Relaxed point defects in Al2SbAs (R3m)

Each is one defect in a periodic cell, named by the atoms that it adds and removes. Nearby atoms may have rearranged, and its site needn't be the most stable one. Unless it was free, the lattice is the bulk crystal's, which may come from another functional.

One interstitial H atom (Al24As12HSb12, charge +1), loosely relaxed in r2SCAN+rVV10:
49
Lattice="-8.358 2.4127 -6.842 -2.0895 -8.4446 -6.842 -10.4475 1.2064 6.842" pbc="T T T"
As -10.488 -6.023 -13.618
Al -10.484 -5.994 -11.168
Sb -10.463 -3.564 -10.206
Al -4.205 -7.228 -7.551
Al -10.482 -3.585 -7.554
Al -6.279 -3.611 -7.565
Al -14.656 -3.614 -7.535
Al -8.354 0.017 -7.531
As -8.39 -4.822 -6.855
As -16.736 -4.823 -6.815
As -12.556 -4.819 -6.827
As -4.203 -4.823 -6.814
As -14.626 -1.209 -6.814
As -10.447 -1.184 -6.817
As -6.272 -1.203 -6.815
Al -8.16 -4.693 -4.455
Al -16.777 -4.805 -4.363
Al -12.686 -4.806 -4.385
Al -4.231 -4.842 -4.361
Al -14.627 -1.24 -4.361
Al -10.451 -1.196 -4.366
Al -6.226 -1.165 -4.365
Al -12.545 2.365 -4.384
Al -18.804 -1.145 -4.344
H -9.658 -4.777 -3.603
Sb -6.306 -6.097 -3.351
Sb -14.721 -6.045 -3.364
Sb -16.736 -2.401 -3.371
Sb -12.524 -2.423 -3.354
Sb -4.183 -2.437 -3.366
Sb -8.329 -2.337 -3.357
Sb -14.599 1.164 -3.353
Sb -10.46 1.209 -3.352
Sb -6.308 1.238 -3.371
Sb -10.704 -6.142 -3.272
Al -12.561 -2.411 -0.696
Al -8.354 -2.422 -0.699
Al -4.186 -2.415 -0.717
Al -14.639 1.203 -0.696
Al -10.475 1.207 -0.702
Al -6.266 1.197 -0.728
Al -10.489 -6.027 -0.592
As -10.455 -3.594 0.036
As -12.548 0 0.037
As -8.357 0.008 -0.01
As -4.189 -0.004 0.015
Al -8.264 -0.051 2.417
Al -12.549 -0.012 2.488
Sb -10.409 -1.125 3.49

One interstitial H atom (Al24As12HSb12, charge -1), loosely relaxed in r2SCAN+rVV10:
49
Lattice="-8.358 2.4127 -6.842 -2.0895 -8.4446 -6.842 -10.4475 1.2064 6.842" pbc="T T T"
Al -10.461 -5.939 -11.171
Sb -10.636 -3.483 -10.289
Al -4.139 -7.276 -7.584
Al -10.481 -3.62 -7.633
Al -8.331 0.001 -7.554
Al -14.633 -3.622 -7.526
Al -6.224 -3.658 -7.093
As -8.443 -4.856 -6.829
As -16.711 -4.812 -6.77
As -12.541 -4.83 -6.814
As -14.607 -1.212 -6.768
As -10.42 -1.211 -6.821
As -8.345 2.396 -6.797
H -6.073 -3.803 -5.386
Al -4.484 -4.662 -4.54
Al -12.545 -4.824 -4.355
Al -8.371 -4.832 -4.378
Al -10.42 -1.213 -4.367
Al -6.264 -1.162 -4.352
Al -12.526 2.395 -4.353
Al -16.733 -4.756 -4.298
Al -18.819 -1.267 -4.3
Al -14.713 -1.251 -4.294
Sb -14.639 -6.041 -3.394
Sb -10.465 -6.028 -3.354
Sb -12.528 -2.395 -3.394
Sb -8.335 -2.423 -3.361
Sb -14.614 1.196 -3.361
Sb -10.424 1.201 -3.372
Sb -6.295 1.25 -3.358
Sb -6.322 -6.07 -3.333
Sb -4.176 -2.365 -3.338
Sb -16.76 -2.412 -3.151
Al -10.446 -6.039 -0.702
Al -12.449 -2.434 -0.739
Al -8.331 -2.433 -0.698
Al -4.162 -2.415 -0.682
Al -14.608 1.23 -0.697
Al -10.443 1.197 -0.711
Al -6.283 1.2 -0.712
As -14.479 -3.68 -0.091
As -12.523 -0.018 0.02
As -8.352 -0.018 0.038
As -4.165 0.01 0.03
As -16.682 0.063 0.039
As -10.397 -3.634 0.064
Al -12.518 -0.014 2.479
Al -8.348 0 2.499
Sb -10.432 -1.224 3.471

One interstitial H atom (Al24As12HSb12, atomic moments summing to 0.2 μB), loosely relaxed in r2SCAN+rVV10:
49
Lattice="-8.358 2.4127 -6.842 -2.0895 -8.4446 -6.842 -10.4475 1.2064 6.842" pbc="T T T"
Al -10.511 -6.026 -11.162
Sb -10.466 -3.596 -10.219
Al -10.498 -3.607 -7.568
Al -4.205 -7.223 -7.55
Al -14.663 -3.6 -7.529
Al -6.283 -3.602 -7.51
Al -8.368 0.013 -7.54
As -8.394 -4.815 -6.888
As -16.746 -4.805 -6.81
As -12.568 -4.812 -6.826
As -4.19 -4.817 -6.814
As -14.623 -1.191 -6.812
As -10.461 -1.196 -6.823
As -6.277 -1.179 -6.811
As -8.416 2.409 -6.77
Al -7.984 -4.552 -4.528
Al -16.759 -4.769 -4.351
Al -12.664 -4.796 -4.383
Al -4.214 -4.827 -4.361
Al -14.626 -1.202 -4.357
Al -10.471 -1.199 -4.374
Al -6.252 -1.141 -4.358
Al -12.555 2.4 -4.379
Al -18.808 -1.199 -4.346
H -9.389 -5.098 -3.689
Sb -14.709 -6.032 -3.367
Sb -12.536 -2.414 -3.359
Sb -4.199 -2.414 -3.37
Sb -14.616 1.206 -3.352
Sb -6.295 1.264 -3.37
Sb -10.755 -6.179 -3.259
Sb -6.271 -6.071 -3.349
Sb -16.708 -2.372 -3.341
Sb -8.348 -2.29 -3.341
Sb -10.488 1.197 -3.341
Al -12.556 -2.419 -0.698
Al -8.367 -2.419 -0.683
Al -4.191 -2.403 -0.721
Al -14.651 1.224 -0.693
Al -10.482 1.205 -0.689
Al -6.297 1.203 -0.724
Al -10.52 -6.047 -0.618
As -10.459 -3.615 0.034
As -12.565 -0.002 0.041
As -8.368 0.004 0.013
As -4.201 0.01 0.015
Al -8.337 -0.067 2.451
Al -12.56 -0.005 2.495
Sb -10.457 -1.194 3.481
